Relaxed crystal structures

As2O3 (P21/c), relaxed in r2SCAN:
{"group": "P2_1/n", "cell": {"a": 8.084, "b": 4.62, "c": 9.354, "beta": 78.8}, "sites": [["As", "4e", 0.6171, 0.8422, 0.3004], ["As", "4e", 0.1841, 0.2985, 0.369], ["O", "4e", 0.678, 0.4691, 0.2876], ["O", "4e", 0.2319, 0.1465, 0.1866], ["O", "4e", 0.9668, 0.3596, 0.3652]]}

As2O3 (Pccn), relaxed in r2SCAN:
{"group": "Pccn", "cell": {"a": 4.904, "b": 12.762, "c": 5.184}, "sites": [["As", "8e", 0.0753, 0.1332, 0.1663], ["O", "4c", 0.25, 0.25, 0.0585], ["O", "8e", 0.1614, 0.0726, 0.8627]]}

Sb2O3 (P21/c), relaxed in r2SCAN:
{"group": "P2_1/n", "cell": {"a": 8.231, "b": 4.835, "c": 9.57, "beta": 73.54}, "sites": [["Sb", "4e", 0.5932, 0.8494, 0.3029], ["Sb", "4e", 0.189, 0.3169, 0.3977], ["O", "4e", 0.6647, 0.4597, 0.284], ["O", "4e", 0.2085, 0.1594, 0.1949], ["O", "4e", 0.9514, 0.3907, 0.3929]]}

As2O3 (Cc), relaxed in r2SCAN:
{"group": "Cc", "cell": {"a": 4.573, "b": 13.859, "c": 5.375, "beta": 93.15}, "sites": [["As", "4a", 0.0406, 0.1093, 0.2519], ["As", "4a", 0.0148, 0.3428, 0.355], ["O", "4a", 0.0747, 0.2177, 0.4284], ["O", "4a", 0.161, 0.3864, 0.6533], ["O", "4a", 0.1473, 0.1488, 0.9523]]}

As2O3 (P1), relaxed in r2SCAN:
{"group": "P1", "cell": {"a": 4.574, "b": 7.05, "c": 5.375, "alpha": 91.37, "beta": 93.21, "gamma": 102.41}, "sites": [["As", "1a", 0.952, 0.211, 0.237], ["As", "1a", 0.6425, 0.778, 0.7615], ["As", "1a", 0.0842, 0.6813, 0.3604], ["As", "1a", 0.4582, 0.3075, 0.845], ["O", "1a", 0.0616, 0.4296, 0.4234], ["O", "1a", 0.6015, 0.5599, 0.9281], ["O", "1a", 0.2602, 0.7704, 0.6625], ["O", "1a", 0.5758, 0.2222, 0.1406], ["O", "1a", 0.0847, 0.2895, 0.9404], ["O", "1a", 0.7223, 0.6983, 0.4582]]}

As2O3 (Pnn2), relaxed in r2SCAN:
{"group": "Pnn2", "cell": {"a": 5.376, "b": 13.678, "c": 4.572}, "sites": [["As", "4c", 0.248, 0.1071, 0.0406], ["As", "4c", 0.3491, 0.3458, 0.0391], ["O", "4c", 0.4168, 0.2181, 0.079], ["O", "4c", 0.6507, 0.3857, 0.1664], ["O", "4c", 0.9424, 0.1409, 0.1654]]}

As2O3 (Pna21), relaxed in r2SCAN:
{"group": "Pna2_1", "cell": {"a": 13.609, "b": 4.581, "c": 5.336}, "sites": [["As", "4a", 0.1059, 0.0423, 0.248], ["As", "4a", 0.3451, 0.0414, 0.3496], ["O", "4a", 0.2169, 0.0823, 0.4201], ["O", "4a", 0.3858, 0.1685, 0.6528], ["O", "4a", 0.1417, 0.1681, 0.9427]]}

P2O3 (P21/c), relaxed in r2SCAN:
{"group": "P2_1/n", "cell": {"a": 5.177, "b": 13.461, "c": 4.477, "beta": 89.19}, "sites": [["P", "4e", 0.2815, 0.1583, -0.008], ["P", "4e", 0.406, 0.3821, -0.0015], ["O", "4e", 0.2429, 0.2797, 0.038], ["O", "4e", 0.6859, 0.3519, 0.1497], ["O", "4e", 1.0056, 0.1257, 0.1524]]}
